Relaxed structures from a DFT study of C at the coincidence interface of Cu(111) with Al-terminated wurtzite AlN(0001)

They can include metastable forms and reference structures, such as a clean host or a free molecule. Learned potentials proposed many of the starting structures, and made any amorphous part.

A periodic cell (Al36CCu91N36), relaxed in r2SCAN with the first 31 atoms held:
164
Lattice="8.849 2.1896 0 -6.3207 6.5687 0 0 0 24.834" pbc="T T T"
Al -0.415 1.695 21.163
Al 2.532 2.424 21.188
Al 5.483 3.158 21.188
Al -2.521 3.887 21.188
Al 0.422 4.62 21.188
Al 3.372 5.347 21.188
Al -4.635 6.074 21.163
Al -1.684 6.802 21.188
Al 1.267 7.54 21.163
N 2.532 8.752 21.696
N -2.098 2.185 21.773
N 0.848 2.913 21.769
N 1.684 5.836 21.773
N 4.638 6.561 21.769
N -3.369 7.286 21.773
N -0.419 8.024 21.769
N 3.796 3.643 21.854
N -1.261 5.103 21.875
Cu 6.308 2.039 23.657
Cu -1.423 2.164 23.677
Cu 3.806 2.225 23.672
Cu 1.15 2.269 23.657
Cu 2.563 4.343 23.672
Cu 5.019 4.361 23.672
Cu 1.365 6.432 23.677
Cu 3.929 6.621 23.657
Cu -3.725 6.712 23.677
Cu 2.532 8.752 23.653
Cu -0.07 4.348 23.751
Cu -2.51 4.449 23.751
Cu -1.202 6.512 23.751
Cu -5.036 5.854 0.85
Cu 1.284 8.004 0.85
Cu 5.046 1.447 0.897
Cu -0.014 1.454 0.853
Cu 2.508 1.491 0.878
Cu -1.266 3.621 0.929
Cu 3.801 3.644 0.901
Cu 6.313 3.599 0.88
Cu 1.276 3.664 0.896
Cu 0.035 5.835 0.931
Cu 2.584 5.842 0.875
Cu 5.082 5.822 0.896
Cu -2.534 5.856 0.932
Cu 1.272 0.72 2.936
Cu 7.596 2.907 2.941
Cu 2.543 7.292 2.932
Cu -2.52 2.902 2.962
Cu 0.015 2.907 2.956
Cu 2.54 2.913 2.96
Cu 5.066 2.908 2.961
Cu -3.785 5.099 2.959
Cu -1.252 5.1 2.968
Cu 1.287 5.102 2.965
Cu 3.806 5.1 2.955
Cu -2.524 7.298 2.967
Cu 0.012 7.296 2.955
Cu -1.254 2.176 5.007
Cu 1.279 2.177 5.004
Cu 3.808 2.18 5.024
Cu 6.33 2.179 5.016
Cu -2.518 4.373 5.02
Cu 0.018 4.366 5.018
Cu 2.546 4.362 5.018
Cu 5.067 4.372 5.011
Cu -6.307 6.557 4.992
Cu -3.781 6.564 5.012
Cu -1.249 6.558 5.017
Cu 1.278 6.558 5.003
Cu 3.801 6.557 5.005
Cu 0.017 1.445 7.051
Cu 5.067 1.442 7.086
Cu 2.546 1.454 7.076
Cu -1.252 3.639 7.061
Cu 1.29 3.632 7.077
Cu 3.815 3.635 7.078
Cu 6.326 3.639 7.07
Cu -5.043 5.824 7.056
Cu -2.517 5.837 7.082
Cu 0.019 5.829 7.074
Cu 2.539 5.817 7.064
Cu 5.062 5.826 7.072
Cu 1.278 8.014 7.053
Cu 1.297 0.707 9.101
Cu -2.564 2.896 9.139
Cu 0.065 2.873 9.123
Cu 2.567 2.901 9.143
Cu 5.063 2.907 9.141
Cu 7.595 2.887 9.089
Cu -3.792 5.104 9.127
Cu 1.299 5.093 9.145
Cu 3.794 5.08 9.135
Cu -1.24 5.168 9.141
Cu 0.015 7.302 9.134
Cu 2.54 7.269 9.097
Cu -2.51 7.299 9.164
C -1.223 3.66 10.336
Cu 2.553 8.716 11.113
Cu 1.316 2.146 11.228
Cu 6.333 2.144 11.207
Cu 3.778 6.55 11.181
Cu -3.805 6.559 11.222
Cu 1.283 6.574 11.198
Cu -1.239 2.018 11.29
Cu 3.816 2.163 11.291
Cu 5.063 4.337 11.292
Cu 2.582 4.355 11.281
Cu -1.257 6.578 11.345
Cu -2.625 4.416 11.386
Cu 0.148 4.419 11.423
Al 2.958 0.741 13.6
Al 8.843 2.191 13.607
Al 0.848 2.912 13.628
Al 3.797 3.639 13.584
Al 6.713 4.344 13.644
Al -4.204 4.383 13.585
Al 1.68 5.806 13.589
Al -0.432 8.003 13.601
Al -1.275 5.118 13.655
N 3.374 5.348 14.236
N -4.634 6.085 14.242
N 1.264 7.524 14.235
N -0.428 1.701 14.264
N 2.532 2.433 14.267
N 5.464 3.132 14.276
N -2.528 3.875 14.259
N 0.409 4.61 14.274
N -1.695 6.809 14.284
Al 3.369 5.345 16.143
Al 1.263 7.53 16.148
Al -0.424 1.697 16.169
Al 2.53 2.427 16.164
Al 5.472 3.149 16.169
Al -2.533 3.883 16.164
Al 0.419 4.612 16.172
Al -4.635 6.077 16.15
Al -1.688 6.808 16.176
N 0.845 2.911 16.777
N 3.79 3.646 16.773
N 6.736 4.371 16.773
N -1.269 5.099 16.775
N 1.686 5.828 16.766
N 4.631 6.56 16.765
N -3.373 7.293 16.777
N -0.419 8.019 16.778
N 2.526 8.748 16.759
Al 0.847 2.913 18.676
Al 3.792 3.644 18.667
Al 6.741 4.375 18.673
Al -1.265 5.101 18.67
Al 1.685 5.83 18.669
Al 4.634 6.559 18.668
Al -3.369 7.291 18.675
Al -0.421 8.022 18.676
Al 2.529 8.749 18.664
N -0.422 1.699 19.26
N 2.536 2.429 19.288
N 5.473 3.16 19.286
N -2.526 3.89 19.287
N 0.417 4.617 19.287
N 3.371 5.34 19.286
N -4.631 6.073 19.261
N -1.683 6.8 19.288
N 1.263 7.531 19.262

A periodic cell (Al36CCu90N36), relaxed in r2SCAN with the first 31 atoms held:
163
Lattice="8.849 2.1896 0 -6.3207 6.5687 0 0 0 24.834" pbc="T T T"
Al -0.415 1.695 21.163
Al 2.532 2.424 21.188
Al 5.483 3.158 21.188
Al -2.521 3.887 21.188
Al 0.422 4.62 21.188
Al 3.372 5.347 21.188
Al -4.635 6.074 21.163
Al -1.684 6.802 21.188
Al 1.267 7.54 21.163
N 2.532 8.752 21.696
N -2.098 2.185 21.773
N 0.848 2.913 21.769
N 1.684 5.836 21.773
N 4.638 6.561 21.769
N -3.369 7.286 21.773
N -0.419 8.024 21.769
N 3.796 3.643 21.854
N -1.261 5.103 21.875
Cu 6.308 2.039 23.657
Cu -1.423 2.164 23.677
Cu 3.806 2.225 23.672
Cu 1.15 2.269 23.657
Cu 2.563 4.343 23.672
Cu 5.019 4.361 23.672
Cu 1.365 6.432 23.677
Cu 3.929 6.621 23.657
Cu -3.725 6.712 23.677
Cu 2.532 8.752 23.653
Cu -0.07 4.348 23.751
Cu -2.51 4.449 23.751
Cu -1.202 6.512 23.751
Cu -0.023 1.48 0.863
Cu 2.497 1.515 0.889
Cu 5.038 1.471 0.909
Cu -1.275 3.649 0.944
Cu 6.304 3.625 0.892
Cu 1.266 3.69 0.907
Cu 3.792 3.668 0.915
Cu 5.07 5.847 0.906
Cu -5.05 5.879 0.863
Cu -2.544 5.878 0.942
Cu 0.024 5.862 0.945
Cu 2.574 5.87 0.891
Cu 1.275 8.03 0.866
Cu 1.252 0.77 2.966
Cu -2.537 2.952 2.982
Cu 0 2.96 2.981
Cu 2.522 2.966 2.985
Cu 5.052 2.954 2.987
Cu 7.581 2.955 2.966
Cu -3.809 5.148 2.978
Cu -1.272 5.151 2.993
Cu 1.269 5.157 2.99
Cu 3.79 5.152 2.981
Cu -2.544 7.344 2.987
Cu -0.005 7.344 2.989
Cu 2.522 7.343 2.974
Cu -0.015 0.063 5.05
Cu 3.783 2.25 5.048
Cu -1.277 2.254 5.037
Cu 1.255 2.256 5.041
Cu -2.548 4.445 5.045
Cu 5.045 4.442 5.04
Cu -3.812 6.628 5.048
Cu 6.317 2.248 5.06
Cu -0.012 4.447 5.05
Cu 2.519 4.455 5.055
Cu -1.277 6.63 5.058
Cu 1.253 6.634 5.07
Cu 3.771 6.634 5.053
Cu 2.516 1.542 7.102
Cu 5.038 1.531 7.124
Cu -0.027 1.556 7.094
Cu -1.291 3.742 7.108
Cu 3.779 3.734 7.095
Cu 6.297 3.731 7.105
Cu 1.253 3.753 7.108
Cu -5.085 5.922 7.138
Cu -2.55 5.92 7.125
Cu -0.018 5.92 7.143
Cu 5.031 5.92 7.103
Cu 2.513 5.954 7.174
Cu 1.259 8.109 7.168
Cu 1.226 0.892 9.122
Cu 2.524 3.026 9.142
Cu -0.021 3.067 9.146
Cu -2.568 3.021 9.168
Cu 5.025 2.993 9.163
Cu 7.552 3.07 9.172
Cu -3.804 5.181 9.159
Cu -1.285 5.214 9.217
Cu 1.265 5.243 9.216
Cu 3.774 5.18 9.164
Cu -2.584 7.372 9.211
Cu -0.037 7.396 9.203
Cu 2.531 7.551 9.388
Cu 1.217 2.326 11.155
Cu 6.347 2.304 11.219
Cu -1.277 2.355 11.192
Cu -4.122 6.62 11.232
Cu 3.732 2.206 11.286
Cu 2.51 4.418 11.293
Cu 5.071 4.397 11.28
Cu -2.569 4.493 11.306
Cu -0.002 4.515 11.329
Cu 3.82 6.491 11.257
Cu -1.324 6.665 11.341
Cu 1.265 6.722 11.32
C 2.76 8.121 11.448
Al 2.557 8.667 13.452
Al 0.84 2.883 13.576
Al 3.796 3.615 13.576
Al 6.729 4.323 13.57
Al -1.26 5.067 13.594
Al 1.688 5.767 13.63
Al 4.659 6.525 13.627
Al -3.347 7.282 13.601
Al -0.415 7.98 13.596
N -0.412 1.619 14.158
N 2.529 2.405 14.245
N 5.475 3.116 14.245
N -2.51 3.84 14.248
N -4.615 6.05 14.22
N -1.675 6.769 14.25
N 1.279 7.494 14.217
N 0.414 4.568 14.26
N 3.382 5.313 14.256
Al -0.414 1.654 16.097
Al 2.534 2.404 16.145
Al 5.482 3.131 16.145
Al -4.628 6.056 16.128
Al 1.274 7.511 16.128
Al -2.519 3.858 16.151
Al 0.422 4.583 16.158
Al 3.377 5.319 16.157
Al -1.677 6.781 16.153
N 0.842 2.877 16.749
N 6.756 4.343 16.746
N 2.536 8.725 16.744
N 3.798 3.618 16.766
N -1.261 5.079 16.767
N 1.688 5.805 16.758
N 4.643 6.54 16.756
N -3.362 7.271 16.758
N -0.412 7.998 16.758
Al 0.846 2.895 18.658
Al 3.797 3.629 18.662
Al 6.751 4.359 18.655
Al -1.26 5.089 18.663
Al 1.687 5.818 18.663
Al 4.64 6.548 18.663
Al -3.364 7.278 18.662
Al -0.416 8.01 18.662
Al 2.533 8.739 18.651
N -0.417 1.686 19.258
N 2.537 2.416 19.281
N 5.48 3.149 19.28
N -2.521 3.875 19.281
N 0.421 4.601 19.281
N 3.375 5.329 19.281
N -4.627 6.062 19.257
N -1.678 6.79 19.284
N 1.267 7.521 19.257

A slab (Al36CCu91N36, net moment 1.8 μB), relaxed in r2SCAN with the first 31 atoms held:
164
Lattice="8.849 2.1896 0 -6.3207 6.5687 0 0 0 35.53" pbc="T T F"
Al -0.415 1.694 14.159
Al 2.531 2.423 14.184
Al 5.483 3.157 14.184
Al -2.521 3.886 14.184
Al 0.422 4.619 14.184
Al 3.371 5.346 14.184
Al -4.636 6.073 14.159
Al -1.685 6.801 14.184
Al 1.267 7.539 14.159
N 2.531 8.751 14.692
N -2.099 2.185 14.769
N 0.847 2.913 14.765
N 3.795 3.642 14.85
N 1.684 5.836 14.769
N 4.637 6.56 14.765
N -3.369 7.286 14.769
N -0.42 8.023 14.765
N -1.261 5.102 14.871
Cu 2.531 8.751 16.649
Cu 6.308 2.038 16.653
Cu -1.423 2.163 16.673
Cu 3.805 2.225 16.668
Cu 1.149 2.268 16.653
Cu -0.071 4.347 16.747
Cu 2.562 4.343 16.668
Cu -2.511 4.448 16.747
Cu 5.018 4.36 16.668
Cu 1.365 6.431 16.673
Cu -1.203 6.511 16.747
Cu 3.928 6.621 16.653
Cu -3.726 6.712 16.673
C -4.636 6.084 5.624
Al 5.901 1.461 6.513
Al 3.813 3.64 6.542
Al 6.731 4.361 6.544
Al -4.229 4.444 6.616
Al -1.236 5.132 6.602
Al 1.653 5.847 6.611
Al -6.261 6.534 6.622
Al -3.406 7.24 6.616
Al 0.849 2.896 6.966
N -0.436 1.664 7.211
N 2.561 2.405 7.206
N 5.48 3.158 7.226
N -2.525 3.901 7.158
N 3.367 5.359 7.16
N -1.694 6.82 7.2
N 1.269 7.553 7.205
N 0.423 4.618 7.265
N -4.632 6.081 7.471
Al 5.481 3.156 9.132
Al -2.534 3.888 9.116
Al 3.379 5.351 9.118
Al -1.687 6.815 9.132
Al 1.266 7.545 9.141
Al -0.444 1.663 9.174
Al 2.571 2.407 9.166
Al 0.419 4.638 9.198
Al -4.631 6.073 9.294
N 0.852 2.901 9.687
N 3.796 3.652 9.732
N 6.737 4.382 9.735
N -1.275 5.106 9.733
N 1.699 5.839 9.736
N -0.422 8.022 9.74
N 4.645 6.532 9.772
N -3.345 7.3 9.795
N 2.51 8.748 9.792
Al 0.851 2.909 11.659
Al 3.798 3.647 11.654
Al 6.74 4.379 11.662
Al -1.269 5.104 11.658
Al 1.693 5.834 11.666
Al 4.642 6.543 11.683
Al -3.353 7.295 11.696
Al -0.422 8.022 11.662
Al 2.519 8.749 11.695
N -0.42 1.708 12.232
N 0.42 4.613 12.239
N -4.627 6.069 12.232
N 1.256 7.527 12.246
N 2.536 2.435 12.257
N 5.476 3.161 12.255
N -2.518 3.889 12.269
N 3.37 5.335 12.267
N -1.672 6.798 12.272
Cu 5.039 1.442 18.731
Cu -0.021 1.45 18.685
Cu 2.499 1.489 18.713
Cu 3.795 3.64 18.737
Cu 6.306 3.593 18.712
Cu 1.269 3.662 18.731
Cu -5.043 5.85 18.685
Cu 2.579 5.838 18.713
Cu 5.076 5.816 18.73
Cu 1.278 7.998 18.685
Cu -1.273 3.616 18.765
Cu 0.028 5.831 18.766
Cu -2.541 5.851 18.765
Cu 1.26 0.714 20.781
Cu -2.531 2.892 20.805
Cu 0.004 2.9 20.798
Cu 2.526 2.908 20.802
Cu 5.054 2.901 20.802
Cu 7.586 2.899 20.78
Cu -3.797 5.091 20.798
Cu -1.264 5.093 20.81
Cu 1.275 5.097 20.806
Cu 3.796 5.094 20.802
Cu -2.537 7.291 20.806
Cu 0 7.289 20.798
Cu 2.531 7.286 20.781
Cu 2.523 8.738 22.849
Cu -1.268 2.167 22.857
Cu 1.261 2.167 22.858
Cu 3.787 2.17 22.867
Cu 6.316 2.171 22.858
Cu -2.534 4.357 22.863
Cu -0.002 4.357 22.863
Cu 2.526 4.358 22.867
Cu 5.05 4.357 22.867
Cu -3.8 6.548 22.857
Cu -1.27 6.55 22.863
Cu 3.785 6.549 22.858
Cu 1.26 6.551 22.857
Cu -0.009 1.44 24.921
Cu 2.519 1.44 24.926
Cu 5.049 1.441 24.926
Cu -1.273 3.629 24.924
Cu 1.256 3.628 24.926
Cu 3.784 3.63 24.932
Cu 6.313 3.631 24.926
Cu -5.067 5.82 24.921
Cu -2.538 5.82 24.924
Cu -0.008 5.82 24.923
Cu 2.519 5.82 24.926
Cu 5.046 5.82 24.927
Cu 1.256 8.01 24.921
Cu 1.251 0.704 26.982
Cu -2.541 2.894 26.982
Cu -0.012 2.893 26.981
Cu 2.516 2.893 26.984
Cu 5.046 2.893 26.984
Cu 7.574 2.893 26.981
Cu -3.806 5.084 26.981
Cu -1.277 5.084 26.98
Cu 1.251 5.083 26.982
Cu 3.779 5.083 26.984
Cu -2.541 7.273 26.982
Cu -0.012 7.273 26.981
Cu 2.515 7.273 26.981
Cu -1.276 2.162 29.023
Cu 1.252 2.161 29.025
Cu 3.781 2.162 29.025
Cu 6.31 2.163 29.024
Cu -2.541 4.352 29.022
Cu -0.013 4.351 29.022
Cu 2.516 4.352 29.025
Cu 5.045 4.352 29.024
Cu -3.804 6.541 29.024
Cu -1.276 6.542 29.023
Cu 1.252 6.541 29.023
Cu 3.78 6.542 29.024
Cu 2.517 8.731 29.024

A slab (Al36Cu91N36), relaxed in r2SCAN with the first 31 atoms held:
163
Lattice="8.849 2.1896 0 -6.3207 6.5687 0 0 0 35.53" pbc="T T F"
Al -0.415 1.694 14.159
Al 2.531 2.423 14.184
Al 5.483 3.157 14.184
Al -2.521 3.886 14.184
Al 0.422 4.619 14.184
Al 3.371 5.346 14.184
Al -4.636 6.073 14.159
Al -1.685 6.801 14.184
Al 1.267 7.539 14.159
N 2.531 8.751 14.692
N -2.099 2.185 14.769
N 0.847 2.913 14.765
N 3.795 3.642 14.85
N 1.684 5.836 14.769
N 4.637 6.56 14.765
N -3.369 7.286 14.769
N -0.42 8.023 14.765
N -1.261 5.102 14.871
Cu 2.531 8.751 16.649
Cu 6.308 2.038 16.653
Cu -1.423 2.163 16.673
Cu 3.805 2.225 16.668
Cu 1.149 2.268 16.653
Cu -0.071 4.347 16.747
Cu 2.562 4.343 16.668
Cu -2.511 4.448 16.747
Cu 5.018 4.36 16.668
Cu 1.365 6.431 16.673
Cu -1.203 6.511 16.747
Cu 3.928 6.621 16.653
Cu -3.726 6.712 16.673
Al 3.795 3.642 6.502
Al 6.747 4.372 6.505
Al -1.261 5.102 6.501
Al 1.687 5.833 6.504
Al -3.369 7.291 6.504
Al 2.531 8.752 6.513
Al 0.845 2.911 6.875
Al 4.638 6.563 6.878
Al -0.417 8.021 6.876
N -0.434 1.682 7.238
N 2.551 2.42 7.231
N 5.476 3.176 7.23
N -2.505 3.88 7.23
N 0.419 4.635 7.231
N 3.358 5.331 7.23
N -4.637 6.096 7.235
N -1.698 6.79 7.23
N 1.287 7.528 7.237
Al -0.435 1.681 9.166
Al 2.554 2.419 9.157
Al 5.475 3.179 9.157
Al -2.503 3.878 9.157
Al 0.419 4.637 9.157
Al 3.356 5.329 9.157
Al -4.637 6.097 9.165
Al -1.7 6.79 9.157
Al 1.288 7.528 9.166
N 0.849 2.914 9.717
N 4.638 6.558 9.715
N -0.422 8.023 9.716
N 3.795 3.642 9.762
N 6.742 4.373 9.766
N -1.261 5.102 9.762
N 1.688 5.829 9.765
N -3.366 7.293 9.765
N 2.531 8.751 9.763
Al 0.849 2.914 11.659
Al 3.795 3.642 11.669
Al 6.744 4.375 11.678
Al -1.261 5.102 11.669
Al 1.686 5.829 11.677
Al 4.638 6.558 11.659
Al -3.365 7.291 11.677
Al -0.422 8.023 11.659
Al 2.531 8.751 11.676
N -0.416 1.704 12.238
N -4.627 6.069 12.237
N 1.259 7.533 12.238
N 2.534 2.429 12.262
N 5.476 3.157 12.262
N -2.526 3.891 12.264
N 0.419 4.612 12.264
N 3.375 5.341 12.262
N -1.678 6.802 12.264
Cu 5.041 1.446 18.731
Cu -0.019 1.453 18.686
Cu 2.5 1.492 18.713
Cu 3.796 3.644 18.737
Cu 6.308 3.596 18.712
Cu 1.27 3.665 18.731
Cu 2.581 5.842 18.713
Cu 5.077 5.82 18.73
Cu -5.041 5.853 18.686
Cu 1.28 8.002 18.686
Cu -1.272 3.62 18.765
Cu 0.029 5.835 18.766
Cu -2.539 5.854 18.766
Cu 1.263 0.721 20.782
Cu -2.528 2.898 20.805
Cu 0.007 2.906 20.798
Cu 2.53 2.913 20.802
Cu 5.057 2.907 20.802
Cu 7.589 2.905 20.781
Cu -3.794 5.097 20.798
Cu -1.261 5.099 20.81
Cu 1.279 5.103 20.805
Cu 3.799 5.099 20.802
Cu -2.534 7.297 20.806
Cu 0.003 7.295 20.798
Cu 2.534 7.293 20.781
Cu 2.528 8.747 22.849
Cu -1.263 2.176 22.857
Cu 1.265 2.176 22.858
Cu 3.791 2.179 22.867
Cu 6.321 2.18 22.858
Cu -2.53 4.366 22.863
Cu 0.002 4.367 22.863
Cu 2.53 4.367 22.867
Cu 5.055 4.367 22.867
Cu -3.796 6.557 22.857
Cu -1.265 6.559 22.863
Cu 1.265 6.56 22.857
Cu 3.79 6.558 22.858
Cu -0.003 1.451 24.921
Cu 2.525 1.451 24.925
Cu 5.054 1.452 24.926
Cu -1.267 3.641 24.924
Cu 1.261 3.64 24.926
Cu 3.79 3.641 24.932
Cu 6.318 3.642 24.926
Cu -5.061 5.832 24.921
Cu -2.533 5.831 24.923
Cu -0.003 5.831 24.923
Cu 2.525 5.831 24.925
Cu 5.052 5.832 24.926
Cu 1.262 8.021 24.92
Cu 1.258 0.717 26.981
Cu -2.534 2.907 26.982
Cu -0.006 2.906 26.981
Cu 2.522 2.906 26.984
Cu 5.052 2.906 26.984
Cu 7.58 2.906 26.981
Cu -3.8 5.096 26.981
Cu -1.271 5.096 26.98
Cu 1.257 5.096 26.981
Cu 3.786 5.096 26.984
Cu -2.534 7.286 26.982
Cu -0.005 7.286 26.981
Cu 2.522 7.285 26.981
Cu -1.269 2.176 29.023
Cu 1.258 2.175 29.024
Cu 3.787 2.175 29.024
Cu 6.316 2.176 29.024
Cu -2.534 4.366 29.022
Cu -0.006 4.365 29.022
Cu 2.522 4.365 29.024
Cu 5.051 4.366 29.024
Cu -3.798 6.555 29.023
Cu -1.269 6.555 29.022
Cu 1.258 6.555 29.023
Cu 3.786 6.555 29.024
Cu 2.523 8.744 29.023

A slab (Al36CCu91N36), relaxed in r2SCAN with the first 31 atoms held:
164
Lattice="8.849 2.1896 0 -6.3207 6.5687 0 0 0 35.53" pbc="T T F"
Al -0.415 1.694 14.159
Al 2.531 2.423 14.184
Al 5.483 3.157 14.184
Al -2.521 3.886 14.184
Al 0.422 4.619 14.184
Al 3.371 5.346 14.184
Al -4.636 6.073 14.159
Al -1.685 6.801 14.184
Al 1.267 7.539 14.159
N 2.531 8.751 14.692
N -2.099 2.185 14.769
N 0.847 2.913 14.765
N 3.795 3.642 14.85
N 1.684 5.836 14.769
N 4.637 6.56 14.765
N -3.369 7.286 14.769
N -0.42 8.023 14.765
N -1.261 5.102 14.871
Cu 2.531 8.751 16.649
Cu 6.308 2.038 16.653
Cu -1.423 2.163 16.673
Cu 3.805 2.225 16.668
Cu 1.149 2.268 16.653
Cu -0.071 4.347 16.747
Cu 2.562 4.343 16.668
Cu -2.511 4.448 16.747
Cu 5.018 4.36 16.668
Cu 1.365 6.431 16.673
Cu -1.203 6.511 16.747
Cu 3.928 6.621 16.653
Cu -3.726 6.712 16.673
C 1.269 7.528 5.617
Al 0.836 2.952 6.497
Al 3.78 3.681 6.495
Al -1.267 5.032 6.54
Al 4.671 6.503 6.54
Al 1.671 5.893 6.625
Al -0.346 8.008 6.608
Al 2.469 8.704 6.617
Al -2.117 2.233 6.722
Al 2.948 0.729 6.932
N -1.654 6.789 7.143
N -0.411 1.692 7.17
N 2.522 2.456 7.209
N 5.473 3.148 7.163
N 0.432 4.636 7.212
N 3.354 5.36 7.212
N -4.655 6.046 7.15
N -2.533 3.905 7.329
N 1.26 7.544 7.472
Al -0.41 1.693 9.131
Al 2.521 2.462 9.143
Al 5.473 3.147 9.123
Al 0.431 4.622 9.129
Al 3.363 5.348 9.129
Al -4.662 6.042 9.142
Al -1.644 6.791 9.133
Al -2.53 3.893 9.204
Al 1.265 7.531 9.292
N 0.839 2.918 9.739
N 3.8 3.649 9.735
N 6.745 4.356 9.731
N -3.365 7.284 9.652
N 0.018 0.011 9.775
N 5.874 1.462 9.779
N -1.249 5.107 9.758
N 1.693 5.807 9.793
N 4.622 6.555 9.762
Al -3.365 7.288 11.637
Al 0.011 0.004 11.685
Al 5.886 1.46 11.687
Al 0.844 2.916 11.661
Al 3.797 3.645 11.652
Al 6.745 4.367 11.662
Al -1.256 5.103 11.667
Al 1.689 5.816 11.689
Al 4.631 6.556 11.676
N -0.421 1.706 12.245
N 2.538 2.422 12.241
N -4.62 6.077 12.236
N 1.262 7.534 12.233
N 5.473 3.165 12.269
N -2.522 3.887 12.255
N 0.416 4.61 12.278
N 3.375 5.333 12.276
N -1.69 6.799 12.263
Cu 5.042 1.446 18.731
Cu -0.018 1.454 18.686
Cu 2.502 1.492 18.714
Cu 3.797 3.644 18.737
Cu 6.309 3.596 18.713
Cu 1.272 3.665 18.731
Cu 2.582 5.842 18.713
Cu 5.079 5.82 18.73
Cu -5.04 5.853 18.686
Cu 1.281 8.002 18.686
Cu -1.271 3.62 18.766
Cu 0.03 5.835 18.766
Cu -2.537 5.855 18.766
Cu 1.265 0.721 20.782
Cu -2.526 2.898 20.806
Cu 0.01 2.907 20.799
Cu 2.532 2.914 20.802
Cu 5.059 2.908 20.802
Cu 7.591 2.906 20.781
Cu -3.792 5.098 20.799
Cu -1.258 5.1 20.81
Cu 1.281 5.104 20.805
Cu 3.801 5.1 20.802
Cu -2.532 7.298 20.806
Cu 0.005 7.295 20.798
Cu 2.537 7.293 20.781
Cu 2.531 8.748 22.849
Cu -1.26 2.176 22.857
Cu 1.269 2.176 22.858
Cu 3.794 2.18 22.867
Cu 6.324 2.18 22.858
Cu -2.527 4.366 22.863
Cu 0.005 4.367 22.863
Cu 2.533 4.367 22.867
Cu 5.058 4.367 22.867
Cu -3.792 6.558 22.857
Cu -1.262 6.559 22.863
Cu 1.268 6.56 22.857
Cu 3.793 6.558 22.858
Cu 0.001 1.452 24.921
Cu 2.529 1.451 24.926
Cu 5.058 1.453 24.926
Cu -1.263 3.641 24.924
Cu 1.265 3.64 24.926
Cu 3.793 3.642 24.932
Cu 6.322 3.643 24.926
Cu -5.057 5.832 24.921
Cu -2.529 5.832 24.924
Cu 0.001 5.832 24.923
Cu 2.528 5.832 24.926
Cu 5.056 5.832 24.927
Cu 1.265 8.022 24.921
Cu 1.262 0.717 26.982
Cu -2.53 2.908 26.982
Cu -0.001 2.907 26.982
Cu 2.527 2.907 26.985
Cu 5.056 2.907 26.984
Cu 7.585 2.907 26.981
Cu -3.795 5.098 26.982
Cu -1.266 5.097 26.98
Cu 1.262 5.097 26.982
Cu 3.79 5.097 26.984
Cu -2.53 7.287 26.982
Cu -0.001 7.287 26.981
Cu 2.526 7.287 26.981
Cu -1.264 2.177 29.023
Cu 1.264 2.176 29.025
Cu 3.793 2.177 29.025
Cu 6.322 2.177 29.024
Cu -2.529 4.367 29.023
Cu -0.001 4.366 29.023
Cu 2.527 4.367 29.025
Cu 5.057 4.367 29.024
Cu -3.793 6.556 29.024
Cu -1.264 6.556 29.023
Cu 1.264 6.556 29.023
Cu 3.792 6.557 29.025
Cu 2.528 8.745 29.024
